Relaxed structures: Im-3m Ta(110) on Ia-3 Sc2O3(110)

9 cells of Ta(110) on 1 of Sc2O3(110), with [1-11] along [1-1-1]; the film is strained by −0.4% and −0.4% in the plane and +0.5% along its normal. The learned potential PET-MAD placed the film on the substrate, for up to three pairs of terminations. DFT then relaxed up to 6 Å on each side of the interface, with the rest of the substrate held and the rest of the film rigid, and the same atoms of each slab alone.

The interface (O72Sc48Ta45), relaxed in r2SCAN+rVV10:
165
Lattice="8.5228 0 0 -2.8409 8.0354 0 0 0 44.8" pbc="T T F"
O 5.066 3.939 6.907
O 7.678 1.97 6.988
O 3.161 1.71 7.14
O 2.603 6.439 7.122
Sc 1.154 2.233 7.161
Sc 7.046 3.997 7.33
Sc 1.405 8.003 7.343
O 0.702 4.106 7.47
Sc 4.493 5.791 7.496
O -1.932 6.009 7.49
Sc 4.391 2.844 8.501
O 0.416 7.025 8.736
O 5.226 0.878 8.794
O 0.933 1.186 8.816
Sc 1.641 5.304 8.811
Sc 7.297 1.265 8.893
O 3.645 4.728 9.04
O 6.461 3.25 9.097
Sc -1.66 7.117 9.143
O 4.749 7.262 9.054
O 0.826 4.019 10.3
Sc 4.036 0.143 10.437
O 3.503 2.229 10.374
O 6.346 5.679 10.584
Sc 1.421 2.01 10.675
Sc 4.25 6.023 10.659
O 2.167 6.352 10.699
O 7.85 1.783 10.899
Sc -1.213 3.865 10.898
O -0.802 8.019 10.969
Sc 1.623 4.879 12.121
O 4.864 0.724 12.211
O 4.864 7.308 12.206
O 3.78 4.787 12.28
Sc 4.059 2.727 12.37
Sc -1.623 6.744 12.37
O 1.902 2.818 12.528
O 6.095 3.15 12.46
O -0.413 5.013 12.533
Sc 6.9 1.148 12.618
O -0.671 7.935 13.787
O 1.902 5.987 13.861
Sc 4.059 6.17 13.861
O -0.413 2.155 14.036
Sc 4.261 0 14.109
Sc -1.421 4.018 14.109
O 6.095 5.88 14.183
O 6.353 0.101 14.431
Sc 1.623 1.865 14.358
O 3.78 2.048 14.358
Sc -1.218 6.888 15.601
O 6.095 3.023 15.685
O 3.78 5.217 15.691
Sc 7.305 1.291 15.849
O -0.413 4.885 15.759
Sc 1.623 5.309 15.849
O 1.902 3.248 15.939
O 0.818 0.727 16.013
O 0.818 7.311 16.007
Sc 4.059 3.157 16.097
Sc 6.9 4.161 17.34
O -2.17 6.255 17.34
O 3.659 8.032 17.267
O 3.512 1.679 17.515
Sc 1.421 2.009 17.589
Sc 4.261 6.027 17.589
O -0.671 2.338 17.663
O 2.17 5.798 17.837
Sc 1.623 7.892 17.837
O 4.864 4.021 17.911
Sc 7.305 0.861 19.08
O 0.939 0.77 19.238
O 2.023 3.291 19.165
O -0.818 4.742 19.17
Sc 4.059 2.727 19.328
Sc -1.623 6.744 19.328
O 0.413 7.168 19.418
O 5.269 0.995 19.492
O 4.743 6.836 19.487
Sc 1.218 5.165 19.577
O 5.01 3.917 20.746
O 7.584 1.969 20.82
Sc 1.218 2.152 20.82
O 2.428 6.173 20.994
Sc 4.261 0 21.068
O 3.254 1.862 21.142
Sc -1.421 4.018 21.068
Sc 4.464 5.883 21.317
O -1.902 6.066 21.317
O 0.671 4.119 21.39
O 0.947 1.137 22.587
Sc 4.472 2.868 22.575
O 0.404 7.034 22.637
O 5.266 0.855 22.727
Sc 7.3 1.265 22.731
Sc 1.642 5.322 22.771
O 4.738 7.233 22.946
O 6.491 3.301 22.964
O 3.667 4.728 22.993
Sc -1.647 7.144 23.045
O 0.783 4.018 24.152
Sc 4.019 0.118 24.291
O 3.52 2.21 24.318
Sc 1.425 1.996 24.473
O 6.334 5.662 24.516
O 2.214 6.372 24.547
O 7.88 1.786 24.623
Sc 4.267 5.963 24.646
O 2.003 0.008 24.837
Sc -1.227 3.85 24.842
Sc 1.588 4.859 25.854
Sc 6.738 0.97 26.039
O 4.743 0.545 26.219
Sc -1.599 6.812 26.229
O 4.905 7.274 26.23
O 3.599 4.772 26.338
Sc 4.018 2.657 26.398
O 1.706 2.76 26.364
O 6.163 2.971 26.368
O -0.349 5.129 26.435
Ta 1.115 2.538 28.275
Ta 1.923 7.958 28.251
Ta 3.126 5.183 28.38
Ta 0.213 5.369 28.445
Ta 6.684 2.569 28.488
Ta 4.877 7.956 28.496
Ta -0.817 7.964 28.87
Ta 5.869 5.29 28.97
Ta 3.87 2.526 29.133
Ta 5.839 1.217 30.917
Ta 0.1 1.289 30.909
Ta -0.782 3.934 30.896
Ta 2.002 3.945 30.905
Ta 1.137 6.599 30.908
Ta 3.926 6.628 30.917
Ta -1.753 6.623 31.032
Ta 2.948 1.207 31.108
Ta 4.902 3.968 31.095
Ta 1.085 2.594 33.299
Ta 3.926 2.594 33.299
Ta 6.767 2.594 33.299
Ta 0.138 5.272 33.299
Ta 2.979 5.272 33.299
Ta 5.82 5.272 33.299
Ta -0.809 7.95 33.299
Ta 2.032 7.95 33.299
Ta 4.873 7.95 33.299
Ta 0.138 1.254 35.671
Ta 2.979 1.254 35.671
Ta 5.82 1.254 35.671
Ta -0.809 3.932 35.671
Ta 2.032 3.932 35.671
Ta 4.873 3.932 35.671
Ta -1.756 6.611 35.671
Ta 1.085 6.611 35.671
Ta 3.926 6.611 35.671
Ta 1.086 2.591 37.888
Ta 3.926 2.591 37.888
Ta 6.767 2.591 37.888
Ta 0.139 5.27 37.888
Ta 2.979 5.27 37.888
Ta 5.82 5.27 37.888
Ta -0.808 7.948 37.888
Ta 2.033 7.948 37.888
Ta 4.873 7.948 37.888

The strained slab of Im-3m Ta(110) alone (Ta45), relaxed in r2SCAN+rVV10:
45
Lattice="8.5228 0 0 -2.8409 8.0354 0 0 0 22.4" pbc="T T F"
Ta 1.106 2.58 6.626
Ta 3.946 2.581 6.627
Ta 6.788 2.58 6.626
Ta 0.159 5.258 6.627
Ta 3 5.259 6.626
Ta 5.84 5.258 6.627
Ta -0.788 7.938 6.627
Ta 2.054 7.937 6.626
Ta 4.894 7.937 6.626
Ta 0.16 1.241 8.889
Ta 3.001 1.241 8.889
Ta 5.842 1.241 8.889
Ta -0.787 3.919 8.889
Ta 2.054 3.919 8.889
Ta 4.894 3.919 8.889
Ta -1.734 6.598 8.889
Ta 1.107 6.598 8.889
Ta 3.948 6.598 8.889
Ta 1.107 2.58 11.201
Ta 3.947 2.58 11.201
Ta 6.789 2.58 11.201
Ta 0.16 5.258 11.201
Ta 3 5.258 11.201
Ta 5.841 5.258 11.201
Ta -0.787 7.937 11.201
Ta 2.054 7.937 11.201
Ta 4.894 7.937 11.201
Ta 0.16 1.24 13.574
Ta 3.001 1.24 13.574
Ta 5.842 1.24 13.574
Ta -0.787 3.918 13.574
Ta 2.054 3.918 13.574
Ta 4.895 3.918 13.574
Ta -1.734 6.597 13.574
Ta 1.107 6.597 13.574
Ta 3.948 6.597 13.574
Ta 1.107 2.577 15.791
Ta 3.948 2.577 15.791
Ta 6.789 2.577 15.791
Ta 0.16 5.256 15.791
Ta 3.001 5.256 15.791
Ta 5.842 5.256 15.791
Ta -0.787 7.934 15.791
Ta 2.054 7.934 15.791
Ta 4.895 7.934 15.791

The interface (O72Sc48Ta45), relaxed in r2SCAN+rVV10:
165
Lattice="8.5228 0 0 -2.8409 8.0354 0 0 0 44.8" pbc="T T F"
O 0.885 1.275 6.97
O 0.315 6.831 6.964
O 5.252 0.991 7.054
Sc 4.626 2.942 7.086
O 3.568 4.7 7.127
Sc 1.642 5.369 7.247
Sc 7.327 1.28 7.271
O 6.525 3.292 7.283
O 4.826 7.355 7.326
Sc -1.615 7.319 7.414
O 0.819 4.048 8.45
Sc 4.08 0.155 8.468
O 3.53 2.274 8.608
Sc 4.32 6.022 8.709
Sc 1.431 2.044 8.773
O 6.374 5.714 8.758
O 2.201 6.366 8.876
O 2.016 0.049 9.129
O -0.637 1.825 9.138
Sc -1.215 3.912 9.069
Sc 1.647 4.875 10.34
O 4.854 0.717 10.37
O 4.861 7.302 10.387
O 3.778 4.79 10.457
Sc 4.061 2.735 10.583
O 6.09 3.157 10.641
Sc -1.639 6.75 10.558
O 1.902 2.85 10.716
O -0.4 5.02 10.716
Sc 6.887 1.134 10.808
O 1.902 5.987 12.026
Sc 4.059 6.17 12.026
O -0.671 7.935 11.952
O -0.413 2.155 12.201
Sc 4.261 0 12.274
Sc -1.421 4.018 12.274
O 6.095 5.88 12.348
Sc 1.623 1.865 12.523
O 3.78 2.048 12.523
O 6.353 0.101 12.597
Sc -1.218 6.888 13.766
O 6.095 3.023 13.851
O -0.413 4.885 13.924
O 3.78 5.217 13.856
Sc 7.305 1.291 14.014
Sc 1.623 5.309 14.014
O 1.902 3.248 14.104
O 0.818 0.727 14.178
O 0.818 7.311 14.173
Sc 4.059 3.157 14.262
O 3.659 8.032 15.432
Sc 6.9 4.161 15.506
O -2.17 6.255 15.506
O 3.512 1.679 15.68
Sc 1.421 2.009 15.754
O -0.671 2.338 15.828
Sc 4.261 6.027 15.754
O 2.17 5.798 16.002
Sc 1.623 7.892 16.002
O 4.864 4.021 16.076
Sc 7.305 0.861 17.245
O 2.023 3.291 17.33
O -0.818 4.742 17.335
O 0.939 0.77 17.404
Sc 4.059 2.727 17.494
Sc -1.623 6.744 17.494
O 0.413 7.168 17.584
O 5.269 0.995 17.657
Sc 1.218 5.165 17.742
O 4.743 6.836 17.652
O 5.01 3.917 18.911
O 7.584 1.969 18.985
Sc 1.218 2.152 18.985
Sc 4.261 0 19.233
Sc -1.421 4.018 19.233
O 2.428 6.173 19.16
O 3.254 1.862 19.307
Sc 4.464 5.883 19.482
O -1.902 6.066 19.482
O 0.671 4.119 19.555
Sc 4.464 2.87 20.725
O 0.939 1.2 20.815
O 0.413 7.04 20.809
O 5.269 0.867 20.883
Sc 7.305 1.291 20.973
Sc 1.623 5.309 20.973
O 6.5 3.294 21.131
O 3.659 4.745 21.137
O 4.743 7.266 21.063
Sc -1.623 7.174 21.221
O 3.522 2.215 22.433
O 0.779 4.05 22.368
Sc 4.062 0.149 22.488
Sc 1.422 2.042 22.633
O 6.365 5.704 22.635
Sc 4.269 6.028 22.671
O 2.168 6.365 22.788
Sc -1.225 3.874 22.948
O 7.863 1.782 22.956
O 2.01 0.02 23.128
O 3.759 4.769 24.228
Sc 1.615 4.898 24.203
O 4.854 0.713 24.316
O 4.898 7.303 24.265
Sc 4.079 2.735 24.431
O 1.909 2.886 24.434
O 6.12 3.134 24.536
Sc -1.641 6.725 24.504
O -0.417 5.059 24.634
Sc 6.881 1.148 24.724
Sc 4.015 6.138 25.766
Sc 1.521 1.734 25.995
O -0.433 2.148 26.128
O 1.982 5.832 26.095
O -0.889 7.78 26.15
Sc -1.331 3.988 26.156
O 3.591 2.021 26.305
Sc 1.375 7.981 26.321
O 6.392 0.033 26.443
O 5.827 5.527 26.358
Ta 2.196 5.214 28.102
Ta 3.286 2.485 28.297
Ta -1.368 7.744 28.291
Ta 5.128 5.204 28.357
Ta 4.084 7.902 28.372
Ta 0.431 2.385 28.514
Ta 6.049 2.573 28.832
Ta -0.49 5.065 28.893
Ta 1.313 7.823 29.055
Ta 2.256 1.158 30.842
Ta 1.376 3.803 30.848
Ta 3.257 6.477 30.839
Ta 6.045 6.522 30.833
Ta 8.001 1.127 30.88
Ta 4.169 3.855 30.852
Ta 5.167 1.199 31.014
Ta 7.022 3.821 30.976
Ta 0.354 6.47 31.041
Ta 0.394 2.489 33.232
Ta 3.235 2.489 33.232
Ta 6.076 2.489 33.232
Ta -0.553 5.167 33.232
Ta 2.288 5.167 33.232
Ta 5.129 5.167 33.232
Ta -1.5 7.846 33.232
Ta 1.341 7.846 33.232
Ta 4.182 7.846 33.232
Ta 2.288 1.149 35.605
Ta 5.129 1.149 35.605
Ta 7.97 1.149 35.605
Ta 1.341 3.827 35.605
Ta 4.182 3.827 35.605
Ta 7.023 3.827 35.605
Ta 0.394 6.506 35.605
Ta 3.235 6.506 35.605
Ta 6.076 6.506 35.605
Ta 0.395 2.486 37.822
Ta 3.236 2.486 37.822
Ta 6.077 2.486 37.822
Ta -0.552 5.165 37.822
Ta 2.289 5.165 37.822
Ta 5.13 5.165 37.822
Ta -1.499 7.843 37.822
Ta 1.342 7.843 37.822
Ta 4.183 7.843 37.822
